Relaxed point defects in Be8Se3S5 (Cm)

Each is one defect in a periodic cell, named by the atoms that it adds and removes. Nearby atoms may have rearranged, and its site needn't be the most stable one. Unless it was free, the lattice is the bulk crystal's, which may come from another functional.

Be in place of one Se atom (Be49S30Se17, charge +4), loosely relaxed in r2SCAN:
96
Lattice="0.0002 0 -11.5762 -12.1621 0 0.0002 -6.0811 10.5342 0.0001" pbc="T T T"
Be -9.126 1.707 -11.53
Be -2.986 1.906 -11.459
Be -3.058 5.21 -11.511
Be -9.063 5.264 -11.46
Be -8.918 8.694 -11.49
Be -15.265 8.856 -11.492
Be -11.315 8.703 -11.403
Se -12.039 7.35 -9.521
Se -12.146 0.046 -9.373
S -9.119 1.75 -9.388
S -3.02 1.825 -9.361
Se -6.059 3.476 -9.395
Se -12.161 3.576 -9.409
S -15.206 5.282 -9.382
S -9.109 5.312 -9.365
Se -6.081 7.024 -9.398
S -9.033 8.787 -9.376
S -15.222 8.853 -9.384
Be -10.078 3.555 -8.691
Be -16.175 7.035 -8.691
Be -3.494 0.039 -8.562
Be -10.093 0.053 -8.561
Be -13.199 1.811 -8.576
Be -3.995 3.547 -8.553
Be -13.337 5.164 -8.563
Be -7.148 5.288 -8.589
Be -9.983 7.052 -8.572
Be -7.051 8.796 -8.57
Be -7.388 2.128 -8.454
Be -13.496 8.517 -8.463
S -10.133 0.028 -6.465
Se -4.047 0.021 -6.503
S -7.136 1.796 -6.476
S -1.042 1.781 -6.482
Se -10.128 3.539 -6.493
S -4.041 3.536 -6.461
S -13.197 5.304 -6.515
S -7.116 5.286 -6.492
Se -16.209 7.047 -6.493
S -10.114 7.045 -6.489
S -13.216 8.793 -6.487
S -7.109 8.804 -6.482
Be -6.17 0.035 -5.958
Be -12.14 7.02 -5.851
Be -12.173 0.026 -5.812
Be -12.232 3.528 -5.828
Be -6.07 3.571 -5.809
Be -6.156 7.039 -5.818
Be -9.14 1.722 -5.706
Be -3.005 1.855 -5.703
Be -15.185 5.243 -5.721
Be -9.084 5.333 -5.721
Be -9.074 8.723 -5.73
Be -15.228 8.86 -5.71
Se -6.111 0.029 -3.573
Se -0.009 0.017 -3.59
S -9.157 1.763 -3.598
S -3.052 1.774 -3.567
Se -12.193 3.514 -3.618
Se -6.084 3.553 -3.596
S -9.126 5.304 -3.589
S -3.052 5.26 -3.603
Se -12.165 7.006 -3.627
Se -6.102 7.035 -3.608
S -15.222 8.811 -3.593
S -9.113 8.772 -3.598
Be -13.276 8.729 -2.952
Be -10.035 10.524 -2.982
Be -7.242 1.88 -2.864
Be -10.096 3.542 -2.937
Be -13.275 5.246 -2.874
Be -16.166 7.025 -2.94
Be -10.078 7.043 -2.912
Be -10.094 0.022 -2.834
Be -1.088 1.764 -2.822
Be -4.002 3.528 -2.834
Be -7.178 5.302 -2.821
Be -7.143 8.791 -2.845
Be -6.234 0.087 -1.172
S -13.212 8.746 -0.764
S -10.125 0.015 -0.692
S -1.067 1.732 -0.696
S -7.164 1.815 -0.742
Se -10.141 3.53 -0.707
S -4.064 3.507 -0.688
S -13.263 5.177 -0.741
S -7.133 5.284 -0.696
Se -16.195 7.032 -0.71
S -10.163 7.063 -0.703
S -7.07 8.786 -0.72
Se -10.174 10.506 -0.605
Be -6.087 3.537 -0.061
Be -12.259 6.78 -0.13
Be -12.161 0.018 -0.026
Be -12.24 3.469 -0.046
Be -6.135 7.016 -0.034

Be in place of one Se atom (Be49S30Se17, charge -2), relaxed in r2SCAN:
96
Lattice="0.0002 0 -11.5762 -12.1621 0 0.0002 -6.0811 10.5342 0.0001" pbc="T T T"
Be -0.015 0.018 -11.574
Be -9.102 1.657 -11.521
Be -3 1.8 -11.534
Be -3.014 5.203 -11.538
Be -9.096 5.318 -11.535
Be -9.062 8.737 -11.521
Be -15.186 8.853 -11.525
Be -11.936 0.175 -9.558
S -9.082 1.707 -9.4
S -3.128 1.772 -9.412
Se -12.209 3.231 -9.4
Se -6.097 3.58 -9.409
S -3.033 5.234 -9.411
S -9.126 5.272 -9.41
Se -12.14 6.931 -9.406
Se -6.12 7.221 -9.401
S -15.16 8.772 -9.403
S -9.126 8.79 -9.407
Se -12.21 10.513 -9.42
Be -10.082 3.435 -8.766
Be -16.169 7.051 -8.775
Be -10.11 10.523 -8.771
Be -7.17 1.774 -8.651
Be -4.013 3.514 -8.66
Be -13.228 5.116 -8.659
Be -7.154 5.39 -8.666
Be -10.046 7.033 -8.664
Be -13.246 8.719 -8.651
Be -1.254 1.258 -8.563
Be -7.169 9.446 -8.581
Be -16.22 10.475 -8.629
Se -4.058 0.001 -6.525
S -1.07 1.74 -6.472
S -7.105 1.766 -6.521
Se -10.123 3.5 -6.529
S -4.048 3.514 -6.509
S -13.196 5.245 -6.531
S -7.118 5.291 -6.528
Se -16.201 7.026 -6.53
S -10.111 7.026 -6.511
S -13.187 8.758 -6.52
S -7.122 8.828 -6.498
S -16.16 10.526 -6.469
Be -12.137 0.009 -5.856
Be -12.246 3.484 -5.863
Be -6.087 3.527 -5.867
Be -12.155 7.008 -5.87
Be -6.159 7.062 -5.875
Be -12.239 10.529 -5.859
Be -3.016 5.209 -5.765
Be -9.094 5.319 -5.766
Be -9.074 8.738 -5.752
Be -9.081 1.679 -5.75
Be -3.019 1.807 -5.738
Be -15.165 8.84 -5.745
Se -12.146 0.006 -3.611
S -9.105 1.75 -3.62
S -3.057 1.771 -3.617
Se -12.172 3.509 -3.639
Se -6.087 3.522 -3.62
S -3.031 5.244 -3.619
S -9.114 5.284 -3.617
Se -12.16 7.01 -3.62
Se -6.095 7.03 -3.642
S -15.184 8.774 -3.617
S -9.122 8.764 -3.62
Se -12.188 10.529 -3.629
Be -10.068 3.507 -2.939
Be -16.151 7.02 -2.943
Be -10.077 10.532 -2.945
Be -7.168 1.761 -2.835
Be -1.095 1.758 -2.85
Be -3.996 3.51 -2.849
Be -13.24 5.249 -2.832
Be -7.162 5.288 -2.835
Be -10.067 7.027 -2.849
Be -13.247 8.767 -2.833
Be -7.163 8.79 -2.835
Be -16.126 10.531 -2.843
S -1.06 1.747 -0.778
S -7.118 8.796 -0.753
S -16.179 10.527 -0.762
S -7.11 1.762 -0.724
Se -10.125 3.498 -0.72
S -4.047 3.51 -0.722
S -13.19 5.239 -0.713
S -7.114 5.288 -0.719
Se -16.205 7.021 -0.727
S -10.115 7.025 -0.718
S -13.19 8.759 -0.722
Se -10.131 10.53 -0.735
Be -6.088 3.528 -0.061
Be -12.155 6.997 -0.06
Be -12.235 10.526 -0.06
Be -12.249 3.432 -0.038
Be -6.16 7.078 -0.022

Be in place of one Se atom (Be49S30Se17, charge -4), loosely relaxed in r2SCAN:
96
Lattice="0.0002 0 -11.5762 -12.1621 0 0.0002 -6.0811 10.5342 0.0001" pbc="T T T"
Be -9.108 1.666 -11.498
Be -2.974 1.81 -11.494
Be -3.018 5.22 -11.519
Be -9.1 5.31 -11.517
Be -9.054 8.719 -11.491
Be -15.193 8.866 -11.494
Be -0.005 -0.001 -11.394
Be -12.145 0.007 -9.387
Se -6.085 0.003 -9.403
S -9.095 1.744 -9.399
S -3.041 1.788 -9.395
Se -12.199 3.504 -9.405
Se -6.079 3.515 -9.398
S -9.124 5.276 -9.392
S -3.04 5.256 -9.396
Se -12.161 7.026 -9.398
Se -6.119 7.038 -9.4
S -9.119 8.742 -9.391
S -15.183 8.795 -9.396
Be -10.096 3.472 -8.752
Be -16.177 7.06 -8.752
Be -10.014 10.532 -8.745
Be -10.259 0.009 -8.626
Be -1.003 1.581 -8.609
Be -7.179 1.76 -8.64
Be -3.98 3.494 -8.647
Be -13.235 5.253 -8.645
Be -7.155 5.289 -8.643
Be -10.063 7.037 -8.645
Be -13.267 8.782 -8.641
Be -7.081 8.975 -8.583
Be -12.117 0.029 -7.531
S -10.016 -0.001 -6.48
S -7.092 1.763 -6.508
S -1.089 1.838 -6.487
Se -10.135 3.49 -6.514
S -4.06 3.523 -6.498
S -7.124 5.235 -6.507
S -13.207 5.288 -6.512
Se -16.218 7.036 -6.514
S -10.148 6.999 -6.494
S -7.18 8.678 -6.474
S -13.179 8.765 -6.508
Se -10.106 10.528 -6.51
Be -12.276 3.49 -5.852
Be -6.085 3.506 -5.861
Be -12.17 7.016 -5.861
Be -12.214 10.529 -5.863
Be -3.025 5.225 -5.765
Be -9.106 5.298 -5.763
Be -6.2 7.032 -5.847
Be -9.092 1.652 -5.746
Be -2.974 1.828 -5.744
Be -9.059 8.687 -5.739
Be -15.177 8.875 -5.747
S -9.115 1.743 -3.596
S -3.04 1.77 -3.594
Se -12.179 3.509 -3.613
Se -6.082 3.51 -3.604
S -3.035 5.244 -3.609
S -9.116 5.285 -3.607
Se -12.165 7.019 -3.604
Se -6.099 7.02 -3.61
S -15.197 8.786 -3.597
S -9.123 8.757 -3.591
Se -12.183 10.532 -3.622
Se -6.082 10.533 -3.604
Be -10.074 3.506 -2.938
Be -16.156 7.026 -2.937
Be -10.064 10.531 -2.933
Be -10.142 -0.001 -2.808
Be -1.051 1.699 -2.801
Be -7.181 1.755 -2.829
Be -3.983 3.496 -2.837
Be -13.241 5.252 -2.83
Be -7.159 5.283 -2.826
Be -10.065 7.035 -2.834
Be -13.264 8.779 -2.828
Be -7.133 8.834 -2.8
S -10.11 0 -0.701
S -7.112 1.758 -0.715
S -1.041 1.758 -0.709
Se -10.128 3.505 -0.718
S -4.042 3.515 -0.704
S -13.201 5.272 -0.714
S -7.121 5.264 -0.711
Se -16.209 7.029 -0.716
S -10.124 7.018 -0.701
S -13.195 8.777 -0.714
S -7.122 8.776 -0.708
Se -10.116 10.533 -0.714
Be -12.255 3.481 -0.019
Be -6.084 3.512 -0.047
Be -12.167 7.023 -0.047
Be -6.174 7.054 -0.014
Be -12.222 10.533 -0.04

Be in place of one Se atom (Be49S30Se17, charge +3, atomic moments summing to 0.4 μB), loosely relaxed in r2SCAN:
96
Lattice="0.0002 0 -11.5762 -12.1621 0 0.0002 -6.0811 10.5342 0.0001" pbc="T T T"
Be -9.131 1.698 -11.544
Be -3.02 1.857 -11.479
Be -3.019 5.224 -11.518
Be -9.072 5.284 -11.521
Be -9.029 8.633 -11.525
Be -15.262 8.86 -11.495
Be -11.852 9.298 -10.68
Se -12.079 7.144 -9.459
Se -12.153 0.023 -9.379
S -9.118 1.731 -9.401
S -3.034 1.789 -9.368
Se -12.177 3.55 -9.41
Se -6.05 3.461 -9.406
S -15.196 5.268 -9.388
S -9.097 5.285 -9.39
Se -6.073 7.023 -9.403
S -9.073 8.749 -9.387
S -15.184 8.837 -9.387
Be -10.079 3.54 -8.714
Be -16.143 7.032 -8.7
Be -10.085 0.021 -8.587
Be -1.055 1.784 -8.584
Be -3.979 3.531 -8.577
Be -13.293 5.231 -8.596
Be -7.144 5.274 -8.61
Be -9.995 7.014 -8.585
Be -13.315 8.724 -8.587
Be -7.086 8.783 -8.584
Be -9.737 10.532 -8.626
Be -7.359 2.068 -8.489
S -10.128 0.016 -6.479
Se -4.046 0.01 -6.508
S -7.126 1.786 -6.49
S -1.041 1.771 -6.485
Se -10.127 3.527 -6.509
S -4.029 3.53 -6.472
S -13.188 5.302 -6.516
S -7.105 5.28 -6.508
Se -16.197 7.043 -6.497
S -10.103 7.029 -6.488
S -13.186 8.807 -6.529
S -7.114 8.797 -6.488
Be -6.159 0.024 -5.961
Be -12.136 7.026 -5.858
Be -0.01 0.016 -5.82
Be -12.234 3.527 -5.833
Be -6.059 3.565 -5.829
Be -6.147 7.037 -5.827
Be -9.135 1.713 -5.727
Be -3.004 1.84 -5.712
Be -15.167 5.238 -5.727
Be -9.075 5.317 -5.732
Be -9.077 8.713 -5.727
Be -15.194 8.855 -5.739
Se -6.104 0.032 -3.566
Se -0.006 0.01 -3.594
S -9.152 1.752 -3.615
S -3.05 1.758 -3.564
Se -12.194 3.518 -3.618
Se -6.069 3.546 -3.613
S -9.11 5.281 -3.608
S -3.038 5.257 -3.601
Se -12.147 7.017 -3.618
Se -6.095 7.035 -3.613
S -15.196 8.806 -3.598
S -9.115 8.765 -3.588
Be -10.037 10.512 -2.954
Be -7.242 1.888 -2.87
Be -10.093 3.53 -2.942
Be -16.156 7.023 -2.94
Be -10.05 7.009 -2.869
Be -13.253 8.738 -2.941
Be -10.089 0.012 -2.839
Be -1.084 1.761 -2.818
Be -3.989 3.523 -2.832
Be -13.259 5.262 -2.849
Be -7.164 5.293 -2.828
Be -7.148 8.787 -2.829
Be -6.231 0.098 -1.216
S -7.164 1.826 -0.759
S -10.139 0.009 -0.702
S -1.077 1.74 -0.698
Se -10.143 3.51 -0.717
S -4.04 3.512 -0.694
S -13.211 5.256 -0.725
S -7.109 5.273 -0.709
Se -16.195 7.035 -0.714
S -10.097 6.995 -0.725
S -13.207 8.789 -0.67
S -7.112 8.787 -0.711
Se -10.225 10.478 -0.535
Be -12.249 3.495 -0.052
Be -6.066 3.541 -0.075
Be -12.108 6.899 -0.136
Be -0.021 0.01 -0.035
Be -6.144 7.025 -0.045

Be in place of one Se atom (Be49S30Se17, charge -1, atomic moments summing to 0.5 μB), relaxed in r2SCAN:
96
Lattice="0.0002 0 -11.5762 -12.1621 0 0.0002 -6.0811 10.5342 0.0001" pbc="T T T"
Be -9.071 1.682 -11.551
Be -15.155 8.83 -11.554
Be -2.987 1.79 -11.53
Be -3.004 5.201 -11.537
Be -9.085 5.321 -11.537
Be -9.057 8.741 -11.53
Be -12.037 0.204 -9.528
S -9.076 1.736 -9.426
S -3.128 1.764 -9.395
Se -12.212 3.237 -9.39
Se -6.098 3.58 -9.405
S -3.042 5.241 -9.408
S -9.132 5.277 -9.408
Se -12.151 6.938 -9.404
Se -6.136 7.226 -9.391
S -15.171 8.774 -9.429
S -9.153 8.797 -9.401
Se -12.223 10.519 -9.426
Be -10.086 3.459 -8.76
Be -16.18 7.049 -8.768
Be -10.143 10.531 -8.757
Be -7.165 5.381 -8.654
Be -13.25 8.726 -8.651
Be -16.141 10.519 -8.738
Be -7.162 1.782 -8.647
Be -4.016 3.522 -8.645
Be -13.243 5.13 -8.647
Be -10.062 7.024 -8.649
Be -7.271 9.308 -8.565
Be -1.304 1.325 -8.478
Se -4.069 0.001 -6.518
S -7.116 1.766 -6.527
Se -10.132 3.507 -6.53
S -4.055 3.512 -6.502
S -13.202 5.244 -6.526
S -7.125 5.291 -6.526
Se -16.21 7.021 -6.534
S -10.121 7.028 -6.507
S -13.198 8.761 -6.529
S -7.135 8.825 -6.491
S -16.199 10.531 -6.539
S -1.081 1.74 -6.44
Be -6.095 3.527 -5.861
Be -12.166 7.009 -5.865
Be -6.163 7.05 -5.869
Be -12.251 10.53 -5.859
Be -12.156 0.005 -5.837
Be -9.099 1.683 -5.776
Be -12.245 3.496 -5.849
Be -3.02 5.208 -5.757
Be -9.098 5.322 -5.76
Be -15.182 8.84 -5.776
Be -3.041 1.808 -5.716
Be -9.095 8.735 -5.739
Se -12.136 0 -3.607
S -9.104 1.745 -3.64
S -3.048 1.766 -3.599
Se -12.173 3.504 -3.627
Se -6.081 3.522 -3.619
S -3.028 5.242 -3.617
S -9.11 5.285 -3.618
Se -12.157 7.006 -3.62
Se -6.095 7.03 -3.639
S -15.184 8.779 -3.641
S -9.115 8.764 -3.611
Se -12.185 10.528 -3.636
Be -10.063 3.507 -2.951
Be -16.148 7.02 -2.956
Be -16.111 10.529 -2.87
Be -10.078 10.529 -2.944
Be -1.082 1.747 -2.833
Be -7.161 1.76 -2.849
Be -3.991 3.509 -2.842
Be -13.239 5.25 -2.827
Be -7.159 5.284 -2.833
Be -10.064 7.024 -2.847
Be -13.243 8.766 -2.849
Be -7.154 8.788 -2.829
S -16.128 10.525 -0.779
S -1.024 1.718 -0.741
S -7.093 1.767 -0.735
Se -10.115 3.503 -0.729
S -4.027 3.502 -0.712
S -13.179 5.235 -0.706
S -7.102 5.287 -0.713
Se -16.197 7.016 -0.735
S -10.1 7.028 -0.714
S -13.174 8.752 -0.733
S -7.091 8.804 -0.733
Se -10.122 10.53 -0.731
Be -6.072 3.527 -0.062
Be -12.142 6.995 -0.062
Be -12.231 10.525 -0.069
Be -12.233 3.435 -0.035
Be -6.149 7.071 -0.023
Be -18.123 10.52 -0.031

Be in place of one Se atom (Be49S30Se17, charge -3, atomic moments summing to 0.5 μB), relaxed in r2SCAN:
96
Lattice="0.0002 0 -11.5762 -12.1621 0 0.0002 -6.0811 10.5342 0.0001" pbc="T T T"
Be -9.11 1.667 -11.5
Be -2.989 1.806 -11.519
Be -3.019 5.215 -11.525
Be -9.101 5.315 -11.525
Be -9.069 8.724 -11.519
Be -15.193 8.862 -11.501
Be -6.08 10.533 -11.409
Be -12.082 0.004 -9.368
S -9.104 1.735 -9.387
S -3.091 1.778 -9.407
Se -12.213 3.428 -9.398
Se -6.092 3.541 -9.396
S -9.133 5.277 -9.396
S -3.05 5.253 -9.397
Se -12.166 6.992 -9.395
Se -6.132 7.102 -9.398
S -15.186 8.792 -9.387
S -9.168 8.755 -9.407
Se -12.2 10.533 -9.404
Be -3.998 0 -8.751
Be -10.099 3.47 -8.749
Be -16.178 7.06 -8.749
Be -1.138 1.502 -8.619
Be -7.185 1.772 -8.63
Be -3.998 3.508 -8.642
Be -13.243 5.211 -8.639
Be -7.163 5.323 -8.64
Be -10.076 7.024 -8.642
Be -13.265 8.76 -8.631
Be -7.214 9.033 -8.619
Be -16.258 10.528 -8.584
Be -12.134 0.002 -7.395
S -9.989 -0.001 -6.455
S -7.084 1.775 -6.504
S -1.063 1.8 -6.515
Se -10.116 3.499 -6.514
S -4.041 3.517 -6.496
S -13.192 5.271 -6.509
S -7.111 5.263 -6.509
Se -16.197 7.032 -6.515
S -10.12 7.015 -6.495
S -7.143 8.736 -6.517
S -13.167 8.757 -6.503
Se -10.117 10.533 -6.517
Be -12.245 3.481 -5.857
Be -6.072 3.519 -5.853
Be -12.152 7.012 -5.853
Be -6.164 7.052 -5.859
Be -12.222 10.532 -5.853
Be -15.172 5.217 -5.756
Be -9.092 5.31 -5.757
Be -9.071 1.671 -5.73
Be -2.97 1.804 -5.749
Be -9.05 8.726 -5.749
Be -15.154 8.859 -5.731
Se -12.155 -0.001 -3.604
Se -6.103 -0.001 -3.621
S -9.108 1.746 -3.591
S -3.031 1.769 -3.605
Se -12.176 3.501 -3.618
Se -6.078 3.517 -3.604
S -3.029 5.244 -3.609
S -9.111 5.287 -3.609
Se -12.158 7.015 -3.604
Se -6.096 7.032 -3.619
S -15.189 8.786 -3.592
S -9.112 8.763 -3.605
Be -3.982 0 -2.948
Be -10.07 3.507 -2.939
Be -16.152 7.027 -2.94
Be -10.133 0 -2.81
Be -1.047 1.694 -2.802
Be -7.174 1.76 -2.824
Be -3.98 3.498 -2.844
Be -13.236 5.247 -2.829
Be -7.155 5.289 -2.83
Be -10.06 7.036 -2.844
Be -13.256 8.776 -2.824
Be -7.128 8.841 -2.802
S -10.112 -0.001 -0.7
Se -4.046 -0.001 -0.729
S -1.043 1.748 -0.705
S -7.114 1.762 -0.709
Se -10.128 3.506 -0.717
S -4.044 3.513 -0.71
S -13.199 5.261 -0.711
S -7.119 5.273 -0.711
Se -16.21 7.026 -0.718
S -10.125 7.02 -0.71
S -13.195 8.771 -0.709
S -7.123 8.786 -0.705
Be -6.087 3.519 -0.051
Be -12.166 7.013 -0.05
Be -12.253 3.47 -0.022
Be -6.172 7.061 -0.022
Be -12.231 10.532 -0.047

One Be vacancy (Be95S60Se36, charge -2), relaxed in r2SCAN:
191
Lattice="-12.1621 7.0228 -5.7879 12.1622 7.0228 -5.7883 0.0001 -14.0456 -5.7881" pbc="T T T"
Be -0.008 0.001 -17.347
S -3.049 -1.782 -15.194
S 3.066 -1.81 -15.228
Se 0.029 -0.001 -15.186
Se -0.012 3.506 -15.209
Be 4.929 -1.765 -14.45
Be -1.057 -1.693 -14.456
Be -1.057 1.692 -14.458
Be -3.989 -3.505 -14.429
Be -1.074 5.246 -14.432
S -7.106 -5.26 -12.311
S -1.031 -5.268 -12.309
S 5.045 -5.263 -12.306
S -4.028 -3.509 -12.295
Se 2.044 -3.505 -12.313
S 8.122 -3.509 -12.294
S -7.113 -1.756 -12.303
S 5.034 -1.757 -12.309
S -1.026 -1.749 -12.312
Se -4.033 0 -12.307
S -1.029 1.748 -12.312
S 5.034 1.758 -12.309
S -4.036 3.511 -12.295
Se 2.043 3.503 -12.313
S -1.036 5.265 -12.309
S 2.039 7.015 -12.298
S -1.039 8.772 -12.305
S 2.045 -0.001 -12.228
Be -0.061 -3.495 -11.659
Be 6.064 -3.487 -11.652
Be 0.077 0.001 -11.65
Be 5.983 0 -11.659
Be -0.062 3.494 -11.659
Be -6.076 -3.518 -11.636
Be -6.144 -0.001 -11.641
Be -0.004 7.017 -11.646
Be -0.071 10.537 -11.628
Be -9.083 -5.306 -11.477
Be 3.059 -5.302 -11.549
Be -3.005 -5.209 -11.542
Be 9.16 -5.203 -11.531
Be -2.979 -1.811 -11.546
Be 9.146 -1.809 -11.542
Be -9.095 -1.7 -11.536
Be 3.031 -1.641 -11.538
Be 3.031 1.64 -11.538
Be -2.982 1.81 -11.548
Be -3.006 5.208 -11.543
Be 3.057 5.299 -11.548
Be 3.062 8.719 -11.537
Be -3.01 8.833 -11.537
S -3.037 -8.796 -9.404
S 3.047 -8.758 -9.406
Se -6.115 -7.022 -9.423
Se 0 -7.021 -9.407
Se 6.062 -7.022 -9.419
S 3.045 -5.282 -9.404
S -9.098 -5.212 -9.44
S -3.036 -5.249 -9.406
S 9.114 -5.241 -9.406
Se -6.064 -3.503 -9.408
Se -0.014 -3.508 -9.419
Se 6.076 -3.506 -9.405
S -3.025 -1.767 -9.403
S 9.124 -1.77 -9.407
S -9.11 -1.708 -9.41
S 3.046 -1.745 -9.378
Se -6.091 0.008 -9.419
Se -0.004 0.001 -9.383
Se 6.057 -0.001 -9.42
S -9.115 1.747 -9.406
S 3.049 1.743 -9.378
S -3.031 1.774 -9.404
S 9.124 1.771 -9.406
Se -6.078 3.512 -9.407
Se -0.012 3.507 -9.419
Se 6.082 3.507 -9.406
S -3.036 5.251 -9.406
S 3.045 5.271 -9.404
Se -6.098 7.023 -9.419
Se 0 7.019 -9.407
Se 6.07 7.014 -9.419
S 3.052 8.731 -9.41
S -3.037 8.793 -9.405
Se -0.011 10.54 -9.42
Be -4.018 -7.021 -8.751
Be -10.025 -3.54 -8.775
Be 2.138 10.562 -8.776
Be 8.185 -7.022 -8.749
Be -7.234 -5.256 -8.663
Be 2.096 -3.505 -8.736
Be -3.982 0.001 -8.743
Be 8.166 -0.004 -8.747
Be 2.099 3.501 -8.736
Be -3.988 7.025 -8.736
Be -3.996 -10.541 -8.641
Be -1.088 -8.777 -8.63
Be 4.999 -8.778 -8.63
Be 2.093 -7.019 -8.641
Be -1.085 -5.26 -8.639
Be 4.998 -5.265 -8.636
Be -3.994 -3.501 -8.648
Be 8.17 -3.518 -8.647
Be -7.162 -1.758 -8.64
Be 4.988 -1.756 -8.628
Be -1.076 -1.747 -8.629
Be -10.064 0.002 -8.643
Be 2.09 0 -8.636
Be -1.077 1.75 -8.628
Be -7.163 1.757 -8.629
Be 4.991 1.754 -8.628
Be 11.078 1.754 -8.631
Be -3.987 3.509 -8.64
Be 8.17 3.511 -8.639
Be -7.163 5.267 -8.621
Be -1.078 5.261 -8.638
Be 4.997 5.263 -8.637
Be 2.1 7.017 -8.649
Be -7.165 8.779 -8.62
Be -1.072 8.798 -8.643
Be 4.999 8.781 -8.641
S -1.038 -12.286 -6.518
Se 2.036 -10.522 -6.526
S -1.038 -8.771 -6.517
Se -4.049 -7.021 -6.522
S 2.041 -7.014 -6.508
S -1.037 -5.267 -6.519
S 5.046 -5.264 -6.517
S -4.038 -3.512 -6.507
Se 2.039 -3.51 -6.511
S -7.117 -1.76 -6.517
S -1.036 -1.756 -6.509
S 5.047 -1.758 -6.509
Se -4.037 -0.001 -6.517
S 2.044 0 -6.488
Se 8.119 -0.002 -6.521
S -7.115 1.755 -6.515
S -1.034 1.755 -6.509
S 5.046 1.757 -6.509
Se -10.127 3.5 -6.526
S -4.031 3.508 -6.506
Se 2.039 3.513 -6.51
S 8.121 3.509 -6.505
S -7.107 5.26 -6.523
S -1.033 5.268 -6.519
S 5.044 5.265 -6.518
S 11.123 5.263 -6.518
S -10.117 7.023 -6.491
Se -4.037 7.022 -6.516
S 2.042 7.022 -6.509
Se 8.122 7.024 -6.514
Be -0.004 -7.023 -5.853
Be -6.099 -3.535 -5.865
Be 6.085 -3.511 -5.853
Be -6.157 -0.005 -5.852
Be 6.079 3.511 -5.85
Be -0.003 7.028 -5.859
Be 6.008 7.029 -5.853
Be -0.072 -10.537 -5.84
Be -3.016 -5.214 -5.755
Be -0.074 -3.513 -5.845
Be -0.001 -0.001 -5.839
Be 6.01 -0.001 -5.846
Be -6.084 3.517 -5.846
Be -0.073 3.512 -5.844
Be -6.162 7.023 -5.842
Be 3.071 -5.321 -5.747
Be -3.011 -1.818 -5.747
Be 3.071 -1.697 -5.736
Be 3.069 1.698 -5.735
Be -3.007 1.812 -5.744
Be -3.01 5.212 -5.748
Be 9.161 5.21 -5.741
Be -9.085 5.305 -5.688
Be 3.068 5.328 -5.749
Se 0 -7.021 -3.618
Se -0.019 -3.513 -3.63
S -3.035 -1.774 -3.615
S 3.047 -1.737 -3.608
Se 0.006 -0.001 -3.606
S 3.045 1.74 -3.608
S -3.028 1.768 -3.614
Se -6.064 3.504 -3.619
Se -0.019 3.514 -3.629
Se 6.077 3.51 -3.619
Be 2.093 -3.51 -2.941
Be -3.986 -0.001 -2.946
Be 2.092 3.516 -2.941
Be -1.082 -1.757 -2.83
Be 2.094 0.001 -2.803
Be -1.08 1.754 -2.83
